Relaxed structures from a DFT study of these cases, among others:
- tetrakis(dimethylamido)hafnium adsorbed on a full inhibitor layer of 1,2,4-triazole (bound by triazole → C2H3N3*; 3.8 per nm²) on bare Ru(0001)
- the reaction Hf(NMe2)4 → C8H23HfN4* + H* (by C-H scission; Hf(NMe2)4 = tetrakis(dimethylamido)hafnium) at a full inhibitor layer of 1,2,4-triazole (bound by triazole → C2H3N3*; 3.8 per nm²) on bare Ru(0001)
- the reaction [C2H2N3]H* + Hf(NMe2)4 → [C2H2N3]Hf(NMe2)3* + HNMe2 (Hf(NMe2)4 = tetrakis(dimethylamido)hafnium) at a full inhibitor layer of 1,2,4-triazole (bound by triazole → C2H3N3*; 3.8 per nm²) on bare Ru(0001)
- the reaction Hf(NMe2)4 → Hf(NMe2)3* + NMe2* (Hf(NMe2)4 = tetrakis(dimethylamido)hafnium) at a full inhibitor layer of 1,2,4-triazole (bound by triazole → C2H3N3*; 3.8 per nm²) on bare Ru(0001)
- tetrakis(dimethylamido)hafnium adsorbed on a full inhibitor layer of 1,2,4-triazole (bound by triazole → C2H3N3*; 3.8 per nm²), less one molecule per cell, on bare Ru(0001)
- the reaction [C2H2N3]H* + Hf(NMe2)4 → [C2H2N3]Hf(NMe2)3* + HNMe2 (Hf(NMe2)4 = tetrakis(dimethylamido)hafnium) at a full inhibitor layer of 1,2,4-triazole (bound by triazole → C2H3N3*; 3.8 per nm²), less one molecule per cell, on bare Ru(0001)
- the reaction Hf(NMe2)4 → Hf(NMe2)3* + NMe2* (Hf(NMe2)4 = tetrakis(dimethylamido)hafnium) at a full inhibitor layer of 1,2,4-triazole (bound by triazole → C2H3N3*; 3.8 per nm²), less one molecule per cell, on bare Ru(0001)
- the reaction Hf(NMe2)4 → Hf(NMe2)4* (between the inhibitors; Hf(NMe2)4 = tetrakis(dimethylamido)hafnium) at a full inhibitor layer of 1,2,4-triazole (bound by triazole → C2H3N3*; 3.8 per nm²), less one molecule per cell, on bare Ru(0001)

They can include metastable forms and reference structures, such as a clean host or a free molecule. Learned potentials proposed many of the starting structures, and made any amorphous part.

A slab (C18H39HfN19Ru100), relaxed in r2SCAN+rVV10 with the first 50 atoms held:
177
Lattice="13.485 0 0 -6.7425 11.6784 0 0 0 27.5" pbc="T T F"
Ru 0 1.557 6
Ru 2.697 1.557 6
Ru 5.394 1.557 6
Ru 8.091 1.557 6
Ru 10.788 1.557 6
Ru -1.349 3.893 6
Ru 1.348 3.893 6
Ru 4.045 3.893 6
Ru 6.742 3.893 6
Ru 9.439 3.893 6
Ru -2.697 6.229 6
Ru 0 6.229 6
Ru 2.697 6.229 6
Ru 5.394 6.229 6
Ru 8.091 6.229 6
Ru -4.046 8.564 6
Ru -1.349 8.564 6
Ru 1.348 8.564 6
Ru 4.045 8.564 6
Ru 6.742 8.564 6
Ru -5.394 10.9 6
Ru -2.697 10.9 6
Ru 0 10.9 6
Ru 2.697 10.9 6
Ru 5.394 10.9 6
Ru 1.348 0.779 8.126
Ru 4.045 0.779 8.126
Ru 6.742 0.779 8.126
Ru 9.439 0.779 8.126
Ru 12.136 0.779 8.126
Ru 0 3.114 8.126
Ru 2.697 3.114 8.126
Ru 5.394 3.114 8.126
Ru 8.091 3.114 8.126
Ru 10.788 3.114 8.126
Ru -1.349 5.45 8.126
Ru 1.348 5.45 8.126
Ru 4.045 5.45 8.126
Ru 6.742 5.45 8.126
Ru 9.439 5.45 8.126
Ru -2.697 7.786 8.126
Ru 0 7.786 8.126
Ru 2.697 7.786 8.126
Ru 5.394 7.786 8.126
Ru 8.091 7.786 8.126
Ru -4.046 10.121 8.126
Ru -1.349 10.121 8.126
Ru 1.348 10.121 8.126
Ru 4.045 10.121 8.126
Ru 6.742 10.121 8.126
Ru -0.025 1.563 10.247
Ru 2.7 1.565 10.239
Ru 1.349 3.895 10.243
Ru 4.056 3.901 10.238
Ru 6.749 3.901 10.243
Ru -2.686 6.222 10.231
Ru 8.095 6.244 10.242
Ru -4.069 8.562 10.239
Ru -2.71 10.877 10.213
Ru 2.666 10.905 10.241
Ru 5.391 10.916 10.242
Ru 8.084 1.548 10.267
Ru 5.421 1.555 10.251
Ru 10.799 1.563 10.262
Ru -1.344 3.885 10.287
Ru 9.461 3.878 10.255
Ru 0.012 6.227 10.265
Ru 2.703 6.234 10.251
Ru 5.394 6.236 10.255
Ru -1.347 8.578 10.257
Ru 1.337 8.564 10.253
Ru 4.045 8.553 10.258
Ru 6.743 8.559 10.266
Ru -5.404 10.895 10.251
Ru -0.023 10.902 10.253
Ru 4.015 10.132 12.228
Ru 1.376 0.781 12.289
Ru 4.039 0.791 12.275
Ru 9.431 0.784 12.287
Ru 12.122 0.761 12.347
Ru 2.715 3.126 12.255
Ru 5.417 3.12 12.276
Ru 8.106 3.124 12.265
Ru 4.071 5.387 12.342
Ru 9.462 5.414 12.257
Ru -1.31 5.497 12.311
Ru 1.362 5.464 12.332
Ru 6.787 5.484 12.299
Ru -2.734 7.797 12.289
Ru -0.032 7.754 12.309
Ru 2.679 7.843 12.325
Ru 5.323 7.79 12.348
Ru -4.13 10.108 12.314
Ru 1.274 10.119 12.307
Ru 6.718 10.119 12.299
Ru -1.416 10.163 12.336
Ru 6.742 0.821 12.407
Ru 0.023 3.083 12.355
Ru 10.8 3.129 12.391
Ru 8.084 7.749 12.353
N -3.004 10.98 13.722
N 7.549 6.646 14.15
H 5.931 10.118 14.097
C 1.7 2.155 14.249
N -0.695 6.756 14.201
H 3.63 10.721 14.186
C 3.339 0.471 14.306
N 1.953 0.818 14.336
H 2.583 2.839 14.347
N 5.488 3.118 14.336
N 9.309 5.167 14.294
N 1.311 5.541 14.337
H 9.857 0.777 14.398
N 6.738 1.128 14.363
N 4.117 4.961 14.377
N 5.118 7.781 14.355
N -2.669 7.896 14.355
N 2.839 8.335 14.365
N 1.169 9.918 14.367
N 11.963 0.438 14.485
N 0.478 2.747 14.515
N 10.825 3.371 14.468
H 6.736 7.067 14.645
C 10.601 0.007 14.703
H 0.686 3.739 14.703
C 6.077 10.988 14.829
H 3.448 5.484 14.939
C 8.316 5.833 14.866
C 0.36 6.154 14.903
C -1.659 7.353 14.944
H -3.338 8.378 14.941
H 0.623 10.583 14.911
H -6.365 11.274 14.899
C 6.176 2.096 14.977
C 4.773 4.026 15.01
C 10.075 4.265 15.003
C 4.048 8.021 14.991
C 2 9.153 15.018
H 3.967 0.912 15.084
H 8.917 2.037 15.722
H 5.76 10.492 15.753
H 3.636 11.475 15.763
H 8.105 5.678 15.929
Hf -1.246 2.275 16.015
H 0.303 6.26 15.992
H -1.552 7.361 16.032
H 6.196 2.16 16.076
H 4.713 3.949 16.1
H 9.985 4.34 16.093
H 4.027 8.044 16.092
H 2.092 9.234 16.106
H 1.639 3.625 16.627
C 9.082 2.03 16.798
H 1.614 1.542 16.925
N -0.417 3.963 16.989
N 10.477 2.146 17.145
H -5.262 11.473 17.098
H 8.639 1.097 17.19
H 8.482 2.854 17.228
N -0.349 0.849 17.266
C 0.977 4.108 17.349
H 1.279 5.169 17.395
C 1.081 0.758 17.461
H -2.259 4.746 17.657
H -0.891 5.874 17.768
H 6.163 10.482 17.776
C -1.191 4.813 17.867
H 4.681 11.459 17.851
C 5.758 11.479 18.027
H 1.192 3.68 18.342
H 1.349 0.837 18.528
C 10.586 2.196 18.594
H 11.629 2.256 18.908
H -1.049 4.562 18.932
H 10.055 3.07 19.003
H 10.14 1.307 19.067
H 5.92 11.607 19.11

A slab (C10H15N15Ru100), relaxed in r2SCAN+rVV10 with the first 50 atoms held:
140
Lattice="13.485 0 0 -6.7425 11.6784 0 0 0 25" pbc="T T F"
Ru 0 1.557 6
Ru 2.697 1.557 6
Ru 5.394 1.557 6
Ru 8.091 1.557 6
Ru 10.788 1.557 6
Ru -1.349 3.893 6
Ru 1.348 3.893 6
Ru 4.045 3.893 6
Ru 6.742 3.893 6
Ru 9.439 3.893 6
Ru -2.697 6.229 6
Ru 0 6.229 6
Ru 2.697 6.229 6
Ru 5.394 6.229 6
Ru 8.091 6.229 6
Ru -4.046 8.564 6
Ru -1.349 8.564 6
Ru 1.348 8.564 6
Ru 4.045 8.564 6
Ru 6.742 8.564 6
Ru -5.394 10.9 6
Ru -2.697 10.9 6
Ru 0 10.9 6
Ru 2.697 10.9 6
Ru 5.394 10.9 6
Ru 1.348 0.779 8.126
Ru 4.045 0.779 8.126
Ru 6.742 0.779 8.126
Ru 9.439 0.779 8.126
Ru 12.136 0.779 8.126
Ru 0 3.114 8.126
Ru 2.697 3.114 8.126
Ru 5.394 3.114 8.126
Ru 8.091 3.114 8.126
Ru 10.788 3.114 8.126
Ru -1.349 5.45 8.126
Ru 1.348 5.45 8.126
Ru 4.045 5.45 8.126
Ru 6.742 5.45 8.126
Ru 9.439 5.45 8.126
Ru -2.697 7.786 8.126
Ru 0 7.786 8.126
Ru 2.697 7.786 8.126
Ru 5.394 7.786 8.126
Ru 8.091 7.786 8.126
Ru -4.046 10.121 8.126
Ru -1.349 10.121 8.126
Ru 1.348 10.121 8.126
Ru 4.045 10.121 8.126
Ru 6.742 10.121 8.126
Ru 0.001 1.557 10.24
Ru 10.777 1.571 10.239
Ru -1.363 3.869 10.247
Ru 1.35 3.871 10.244
Ru 6.734 3.901 10.236
Ru 0.005 6.189 10.219
Ru 2.69 6.223 10.212
Ru -1.371 8.572 10.221
Ru 1.37 8.583 10.222
Ru -2.69 10.902 10.25
Ru -0.001 10.9 10.249
Ru 2.698 10.913 10.234
Ru 5.41 10.904 10.233
Ru 2.699 1.555 10.25
Ru 5.388 1.551 10.25
Ru 8.076 1.56 10.254
Ru 4.018 3.926 10.271
Ru 9.454 3.893 10.263
Ru -2.702 6.237 10.25
Ru 5.369 6.228 10.274
Ru 8.076 6.235 10.261
Ru 4.055 8.542 10.254
Ru -4.045 8.551 10.263
Ru 6.75 8.573 10.27
Ru -5.382 10.894 10.258
Ru 0.025 7.759 12.174
Ru 9.405 0.746 12.317
Ru 1.346 0.777 12.326
Ru 4.017 0.791 12.285
Ru 6.66 0.807 12.349
Ru 12.109 0.831 12.286
Ru 0.038 3.141 12.291
Ru 2.659 3.065 12.295
Ru 5.362 3.109 12.288
Ru 8.078 3.135 12.265
Ru -1.318 5.425 12.267
Ru 1.285 5.407 12.316
Ru 6.667 5.45 12.303
Ru 9.429 5.458 12.285
Ru -2.587 7.812 12.349
Ru 2.655 7.844 12.336
Ru -4.028 10.132 12.334
Ru -1.321 10.055 12.315
Ru 4.058 10.115 12.261
Ru 1.39 10.182 12.304
Ru 6.786 10.193 12.323
Ru 10.74 3.144 12.392
Ru 8.116 7.75 12.362
Ru 5.409 7.879 12.372
Ru 4.052 5.48 12.542
N 2.327 6.363 13.707
N 2.102 11.325 14.126
N 5.474 5.394 14.175
N 0.41 7.717 14.176
N -1.615 8.809 14.177
N -6.087 11.416 14.203
N 12.232 1.006 14.328
N 5.642 3.119 14.344
N 9.37 5.384 14.34
N 3.961 9.997 14.315
N -4.043 10.252 14.346
N 6.486 0.943 14.356
N 10.513 3.326 14.363
N 8.307 7.423 14.409
C 1.795 7.456 14.36
N 5.386 8.151 14.376
H 8.044 0.06 14.633
H 5.519 6.294 14.678
H 11.617 1.643 14.842
C -0.491 8.408 14.831
H -2.323 9.286 14.752
C 13.226 0.443 14.924
C 5.673 4.299 14.917
C 2.955 10.624 14.877
C -5.012 10.838 14.909
C 6.1 1.972 14.989
C 9.956 4.298 14.975
C 8.839 6.403 15.024
H 7.915 8.128 15.022
C 4.725 9.047 14.986
H 2.289 7.854 15.247
H -0.352 8.686 15.88
H -0.109 0.539 16.003
H 5.91 4.394 15.98
H 2.781 10.53 15.954
H -5.07 10.944 16.003
H 6.14 2.033 16.087
H 9.92 4.327 16.075
H 8.858 6.365 16.117
H 4.681 9.097 16.085

A slab (C18H39HfN19Ru100), relaxed in r2SCAN+rVV10 with the first 50 atoms held:
177
Lattice="13.485 0 0 -6.7425 11.6784 0 0 0 27.5" pbc="T T F"
Ru 0 1.557 6
Ru 2.697 1.557 6
Ru 5.394 1.557 6
Ru 8.091 1.557 6
Ru 10.788 1.557 6
Ru -1.349 3.893 6
Ru 1.348 3.893 6
Ru 4.045 3.893 6
Ru 6.742 3.893 6
Ru 9.439 3.893 6
Ru -2.697 6.229 6
Ru 0 6.229 6
Ru 2.697 6.229 6
Ru 5.394 6.229 6
Ru 8.091 6.229 6
Ru -4.046 8.564 6
Ru -1.349 8.564 6
Ru 1.348 8.564 6
Ru 4.045 8.564 6
Ru 6.742 8.564 6
Ru -5.394 10.9 6
Ru -2.697 10.9 6
Ru 0 10.9 6
Ru 2.697 10.9 6
Ru 5.394 10.9 6
Ru 1.348 0.779 8.126
Ru 4.045 0.779 8.126
Ru 6.742 0.779 8.126
Ru 9.439 0.779 8.126
Ru 12.136 0.779 8.126
Ru 0 3.114 8.126
Ru 2.697 3.114 8.126
Ru 5.394 3.114 8.126
Ru 8.091 3.114 8.126
Ru 10.788 3.114 8.126
Ru -1.349 5.45 8.126
Ru 1.348 5.45 8.126
Ru 4.045 5.45 8.126
Ru 6.742 5.45 8.126
Ru 9.439 5.45 8.126
Ru -2.697 7.786 8.126
Ru 0 7.786 8.126
Ru 2.697 7.786 8.126
Ru 5.394 7.786 8.126
Ru 8.091 7.786 8.126
Ru -4.046 10.121 8.126
Ru -1.349 10.121 8.126
Ru 1.348 10.121 8.126
Ru 4.045 10.121 8.126
Ru 6.742 10.121 8.126
Ru 5.393 1.549 10.248
Ru 10.774 1.567 10.235
Ru 1.332 3.891 10.245
Ru 4.026 3.897 10.248
Ru 6.732 3.889 10.242
Ru -2.695 6.235 10.248
Ru 0.002 6.232 10.227
Ru 5.393 6.241 10.233
Ru 8.101 6.24 10.246
Ru 4.051 8.535 10.241
Ru -1.357 8.564 10.242
Ru -2.698 10.902 10.233
Ru -0.002 10.9 10.243
Ru 2.682 10.905 10.24
Ru 5.402 10.902 10.218
Ru 0.003 1.568 10.252
Ru 2.697 1.554 10.268
Ru 8.075 1.55 10.252
Ru -1.354 3.87 10.254
Ru 9.455 3.891 10.253
Ru 2.699 6.247 10.253
Ru -4.045 8.563 10.252
Ru 1.365 8.561 10.267
Ru 6.741 8.565 10.263
Ru -5.381 10.897 10.263
Ru 6.756 5.457 12.242
Ru 4.045 10.1 12.249
Ru 4.051 0.743 12.305
Ru 9.408 0.72 12.311
Ru 12.092 0.813 12.268
Ru 2.655 3.142 12.329
Ru 5.369 3.129 12.273
Ru 8.088 3.136 12.259
Ru -1.341 5.436 12.266
Ru 1.371 5.4 12.279
Ru 9.449 5.443 12.271
Ru 4.096 5.454 12.319
Ru 8.099 7.732 12.335
Ru -2.645 7.809 12.331
Ru -0.004 7.784 12.27
Ru -1.352 10.152 12.261
Ru 1.35 10.173 12.317
Ru 6.755 10.179 12.291
Ru 1.322 0.725 12.363
Ru 6.665 0.843 12.381
Ru -0.012 3.132 12.365
Ru 10.724 3.111 12.356
Ru 2.633 7.777 12.411
Ru 5.381 7.844 12.385
Ru -4.052 10.112 12.355
H 2.685 1.529 13.321
N 2.092 11.322 14.124
C 1.638 4.364 14.169
N -6.255 11.281 14.183
N 12.092 0.892 14.304
N 10.19 3.08 14.299
N 5.53 3.28 14.329
H 2.531 3.66 14.274
N 9.201 5.221 14.31
N 4.52 5.345 14.348
H -0.717 5.49 14.279
N 7.962 7.163 14.34
N -0.039 7.915 14.322
N -2.325 8.117 14.346
N 3.945 9.993 14.297
N 6.679 1.237 14.353
N 2.291 7.68 14.371
N 5.415 8.19 14.368
N -4.267 10.043 14.352
N 0.394 3.669 14.522
H 8.079 0.138 14.633
H 11.394 1.443 14.807
H 1.898 5.24 14.785
H 7.222 7.663 14.846
H -3.12 8.555 14.831
C 13.024 0.251 14.916
C 9.576 4.027 14.904
C 8.43 6.108 14.949
H 4.325 6.181 14.895
C -5.286 10.556 14.894
C 2.951 10.625 14.869
C 6.23 2.264 14.959
C 5.132 4.378 14.978
C -0.563 4.658 15.013
C 1.179 7.829 14.972
C -1.182 8.139 14.975
C 4.731 9.072 14.971
H -1.513 4.194 15.248
H 3.693 1.889 15.419
H 3.646 0.16 15.719
H -0.183 5.207 15.904
H 2.799 10.546 15.95
H 13.093 0.216 16.006
H 6.371 2.392 16.044
H 9.327 3.944 15.975
H 8.17 5.918 15.996
H -1.144 8.363 16.046
H -5.492 10.449 15.965
H 5.337 4.456 16.051
H 1.123 7.882 16.072
H 4.71 9.145 16.07
C 3.516 1.14 16.198
Hf 1.342 3.107 16.44
H 11.847 2.415 16.455
H 2.379 6.164 16.493
N 2.189 1.297 16.773
H 4.303 1.261 16.958
H 3.971 5.971 17.221
C 2.903 5.723 17.339
N 2.696 4.293 17.419
C 11.997 2.567 17.525
H -4.527 11.035 17.611
N -0.135 2.992 17.819
H 11.262 3.321 17.846
C 1.978 0.395 17.881
H 11.744 1.628 18.043
H 0.942 0.438 18.224
H 4.602 3.912 18.26
H 2.563 6.228 18.257
C 3.532 3.746 18.471
H 3.378 2.674 18.59
H 2.625 0.641 18.741
C 0.021 3.265 19.233
H 3.326 4.228 19.439
H 1.035 3.593 19.456
H -0.673 4.051 19.568
H -0.19 2.369 19.837

A slab (C18H39HfN19Ru100), relaxed in r2SCAN+rVV10 with the first 50 atoms held:
177
Lattice="13.485 0 0 -6.7425 11.6784 0 0 0 27.5" pbc="T T F"
Ru 0 1.557 6
Ru 2.697 1.557 6
Ru 5.394 1.557 6
Ru 8.091 1.557 6
Ru 10.788 1.557 6
Ru -1.349 3.893 6
Ru 1.348 3.893 6
Ru 4.045 3.893 6
Ru 6.742 3.893 6
Ru 9.439 3.893 6
Ru -2.697 6.229 6
Ru 0 6.229 6
Ru 2.697 6.229 6
Ru 5.394 6.229 6
Ru 8.091 6.229 6
Ru -4.046 8.564 6
Ru -1.349 8.564 6
Ru 1.348 8.564 6
Ru 4.045 8.564 6
Ru 6.742 8.564 6
Ru -5.394 10.9 6
Ru -2.697 10.9 6
Ru 0 10.9 6
Ru 2.697 10.9 6
Ru 5.394 10.9 6
Ru 1.348 0.779 8.126
Ru 4.045 0.779 8.126
Ru 6.742 0.779 8.126
Ru 9.439 0.779 8.126
Ru 12.136 0.779 8.126
Ru 0 3.114 8.126
Ru 2.697 3.114 8.126
Ru 5.394 3.114 8.126
Ru 8.091 3.114 8.126
Ru 10.788 3.114 8.126
Ru -1.349 5.45 8.126
Ru 1.348 5.45 8.126
Ru 4.045 5.45 8.126
Ru 6.742 5.45 8.126
Ru 9.439 5.45 8.126
Ru -2.697 7.786 8.126
Ru 0 7.786 8.126
Ru 2.697 7.786 8.126
Ru 5.394 7.786 8.126
Ru 8.091 7.786 8.126
Ru -4.046 10.121 8.126
Ru -1.349 10.121 8.126
Ru 1.348 10.121 8.126
Ru 4.045 10.121 8.126
Ru 6.742 10.121 8.126
Ru 10.771 1.55 10.23
Ru -1.341 3.881 10.212
Ru 1.334 3.892 10.24
Ru 6.714 3.897 10.234
Ru 9.444 3.897 10.213
Ru -2.7 6.241 10.243
Ru 0.007 6.24 10.222
Ru 2.698 6.249 10.25
Ru 5.387 6.244 10.242
Ru 8.104 6.235 10.249
Ru 4.051 8.546 10.246
Ru -1.358 8.563 10.243
Ru -2.701 10.901 10.229
Ru 0.004 10.901 10.249
Ru 5.391 10.907 10.233
Ru 8.083 1.539 10.259
Ru 0.005 1.56 10.253
Ru 2.69 1.553 10.275
Ru 5.401 1.552 10.251
Ru 4.019 3.896 10.251
Ru -4.044 8.563 10.253
Ru 1.369 8.567 10.269
Ru 6.742 8.561 10.267
Ru -5.384 10.896 10.261
Ru 2.679 10.923 10.261
Ru -1.354 5.422 12.242
Ru 4.041 0.749 12.299
Ru 12.115 0.799 12.301
Ru -0.05 3.135 12.333
Ru 2.637 3.13 12.327
Ru 5.356 3.121 12.274
Ru 10.755 3.078 12.251
Ru 8.079 3.156 12.273
Ru 1.352 5.394 12.284
Ru 4.072 5.435 12.332
Ru 9.452 5.419 12.271
Ru 6.754 5.465 12.251
Ru 8.101 7.712 12.341
Ru -2.645 7.798 12.333
Ru 0.002 7.788 12.273
Ru -4.048 10.098 12.343
Ru -1.358 10.139 12.259
Ru 4.028 10.116 12.281
Ru 1.341 10.182 12.313
Ru 6.753 10.156 12.286
Ru 1.312 0.713 12.383
Ru 6.633 0.817 12.385
Ru 2.635 7.766 12.414
Ru 5.366 7.85 12.378
Ru 9.394 0.78 12.532
H 2.669 1.514 13.329
N 9.564 2.628 13.779
H -0.902 5.589 14.108
C 1.417 4.411 14.207
N -6.209 11.207 14.207
N 1.972 11.191 14.172
N 5.373 3.163 14.338
N 9.007 4.907 14.265
N 7.776 6.882 14.268
N -0.017 7.865 14.334
N -4.223 9.968 14.342
N 3.897 9.959 14.329
N 12.148 0.838 14.395
N 6.412 1.053 14.371
C 8.761 3.529 14.382
H 2.252 3.683 14.376
N 4.389 5.246 14.376
N 2.309 7.621 14.372
N -2.303 8.068 14.352
N 5.393 8.169 14.368
N 0.142 3.728 14.457
H 6.993 7.369 14.743
H 1.193 11.626 14.688
C -0.895 4.697 14.806
C 8.11 5.742 14.823
H -3.097 8.511 14.836
C 13.009 0.025 14.946
H 11.322 1.033 14.947
H -1.885 4.244 14.852
H 1.621 5.244 14.893
H 4.11 6.044 14.943
C -5.24 10.458 14.901
C 2.864 10.517 14.91
C 5.92 2.062 14.978
C 4.927 4.234 15.005
C 1.201 7.747 14.982
C -1.162 8.08 14.986
C 4.698 9.029 14.988
H 8.069 3.202 15.162
H 3.148 2.085 15.42
H -0.667 5.224 15.746
H 7.605 5.427 15.744
H 3.435 0.415 15.88
H 10.543 2.543 15.916
H -5.446 10.324 15.971
H 2.7 10.393 15.985
H 6.17 11.392 15.99
H 5.922 2.114 16.078
H 5.025 4.249 16.096
H 1.149 7.746 16.085
H -1.128 8.286 16.061
H 4.668 9.075 16.087
C 3.082 1.385 16.255
Hf 0.235 2.602 16.313
N 1.732 1.307 16.775
H 3.784 1.72 17.035
C 10.642 2.295 16.973
H 10.095 1.354 17.147
H 2.889 3.832 17.165
H 2.435 5.537 17.281
N 12.028 2.199 17.37
H 10.115 3.08 17.539
N 0.839 4.158 17.489
C 2.226 4.529 17.678
H -4.572 11.157 17.731
H 0.081 6.109 17.82
C 1.691 0.445 17.94
H -1.08 4.791 18.068
C -0.032 5.076 18.189
H 0.665 0.244 18.254
H 2.501 4.533 18.744
H 2.226 0.89 18.794
C 12.139 1.982 18.801
H 11.76 0.991 19.093
H -0.308 2.061 19.132
H 0.191 5.099 19.267
H 11.56 2.732 19.359

A slab (C18H39HfN19Ru100), relaxed in r2SCAN+rVV10 with the first 50 atoms held:
177
Lattice="13.485 0 0 -6.7425 11.6784 0 0 0 27.5" pbc="T T F"
Ru 0 1.557 6
Ru 2.697 1.557 6
Ru 5.394 1.557 6
Ru 8.091 1.557 6
Ru 10.788 1.557 6
Ru -1.349 3.893 6
Ru 1.348 3.893 6
Ru 4.045 3.893 6
Ru 6.742 3.893 6
Ru 9.439 3.893 6
Ru -2.697 6.229 6
Ru 0 6.229 6
Ru 2.697 6.229 6
Ru 5.394 6.229 6
Ru 8.091 6.229 6
Ru -4.046 8.564 6
Ru -1.349 8.564 6
Ru 1.348 8.564 6
Ru 4.045 8.564 6
Ru 6.742 8.564 6
Ru -5.394 10.9 6
Ru -2.697 10.9 6
Ru 0 10.9 6
Ru 2.697 10.9 6
Ru 5.394 10.9 6
Ru 1.348 0.779 8.126
Ru 4.045 0.779 8.126
Ru 6.742 0.779 8.126
Ru 9.439 0.779 8.126
Ru 12.136 0.779 8.126
Ru 0 3.114 8.126
Ru 2.697 3.114 8.126
Ru 5.394 3.114 8.126
Ru 8.091 3.114 8.126
Ru 10.788 3.114 8.126
Ru -1.349 5.45 8.126
Ru 1.348 5.45 8.126
Ru 4.045 5.45 8.126
Ru 6.742 5.45 8.126
Ru 9.439 5.45 8.126
Ru -2.697 7.786 8.126
Ru 0 7.786 8.126
Ru 2.697 7.786 8.126
Ru 5.394 7.786 8.126
Ru 8.091 7.786 8.126
Ru -4.046 10.121 8.126
Ru -1.349 10.121 8.126
Ru 1.348 10.121 8.126
Ru 4.045 10.121 8.126
Ru 6.742 10.121 8.126
Ru -0.026 1.572 10.244
Ru 2.699 1.565 10.239
Ru 1.348 3.895 10.244
Ru 4.052 3.901 10.242
Ru 6.747 3.902 10.246
Ru -2.685 6.222 10.232
Ru 8.094 6.241 10.241
Ru -4.068 8.561 10.232
Ru 1.34 8.569 10.249
Ru -5.4 10.902 10.241
Ru -2.71 10.882 10.216
Ru 2.679 10.896 10.248
Ru 5.382 10.911 10.228
Ru 5.413 1.551 10.257
Ru 8.077 1.551 10.264
Ru 10.796 1.572 10.262
Ru -1.349 3.889 10.296
Ru 9.46 3.874 10.258
Ru 0.011 6.228 10.264
Ru 2.703 6.234 10.253
Ru 5.391 6.231 10.252
Ru -1.351 8.58 10.253
Ru 4.037 8.56 10.251
Ru 6.737 8.555 10.253
Ru -0.021 10.906 10.255
Ru 12.098 0.725 12.324
Ru 1.355 0.784 12.296
Ru 4.024 0.783 12.302
Ru 9.421 0.803 12.276
Ru 2.71 3.122 12.257
Ru 5.414 3.115 12.278
Ru 8.107 3.116 12.271
Ru 4.069 5.384 12.342
Ru 9.46 5.418 12.254
Ru -1.309 5.5 12.313
Ru 1.359 5.471 12.333
Ru 6.782 5.485 12.301
Ru 8.078 7.748 12.338
Ru -2.734 7.804 12.284
Ru -0.033 7.761 12.297
Ru 5.316 7.785 12.341
Ru 2.682 7.857 12.317
Ru -4.12 10.122 12.307
Ru 1.282 10.124 12.31
Ru 6.751 10.107 12.262
Ru -1.409 10.163 12.325
Ru 4.085 10.179 12.301
Ru 6.739 0.818 12.408
Ru 0.003 3.084 12.357
Ru 10.806 3.139 12.427
N -3.062 10.995 13.765
N 4.789 11.244 14.013
N 7.544 6.693 14.144
C 1.618 2.149 14.237
N -0.669 6.817 14.204
H 6.62 10.062 14.224
C 3.239 0.469 14.335
H 2.53 2.802 14.309
N 5.484 3.1 14.34
N 9.311 5.227 14.294
N 1.322 5.577 14.349
N 5.097 7.726 14.345
N -2.652 7.942 14.348
N 2.839 8.337 14.347
H 9.659 0.526 14.423
N 1.843 0.805 14.355
N 6.742 1.113 14.373
N 4.097 4.931 14.374
N 1.17 9.915 14.359
N 10.903 3.505 14.529
N 0.437 2.817 14.553
H 0.722 3.812 14.639
H 6.707 7.094 14.625
C 5.887 10.684 14.798
C 10.54 0.09 14.928
H 3.415 5.447 14.929
C 8.312 5.892 14.864
C 0.402 6.25 14.902
C -1.62 7.442 14.939
H -3.308 8.453 14.925
H 0.62 10.575 14.906
C 6.174 2.081 14.982
C 4.757 4.001 15.009
C 10.118 4.397 15.027
C 4.025 7.972 14.977
C 1.994 9.138 15.006
H 3.85 0.94 15.112
H 6.468 11.472 15.281
H 5.502 9.977 15.54
H 10.951 0.872 15.578
H 3.423 10.983 15.596
H 9.04 2.225 15.891
H 8.108 5.745 15.93
H 0.389 6.439 15.982
H -1.487 7.512 16.021
H 6.192 2.149 16.082
H 4.69 3.92 16.099
H 10.039 4.528 16.115
H 3.991 7.965 16.079
H 2.06 9.18 16.098
Hf -1.155 2.793 16.203
H 1.622 3.946 16.839
H 1.719 1.852 16.862
H 1.544 0.107 16.998
C 9.205 2.237 16.967
N -0.266 1.194 17.183
N -0.401 4.404 17.22
N 10.577 2.535 17.303
C 1.166 1.069 17.38
H 8.894 1.254 17.36
H 8.509 2.976 17.404
H 1.356 5.536 17.537
C 1.007 4.491 17.557
H 6.213 10.816 17.595
H 11.49 0.129 17.732
H -2.227 5.268 17.809
C 12.566 0.121 17.903
H -0.824 6.355 17.906
C -1.162 5.314 18.046
H 1.425 1.125 18.45
H 1.216 4.1 18.564
C 10.724 2.557 18.75
H 12.741 0.201 18.987
H 11.768 2.699 19.038
H -1.049 5.093 19.118
H 10.379 1.618 19.209
H 10.133 3.369 19.201
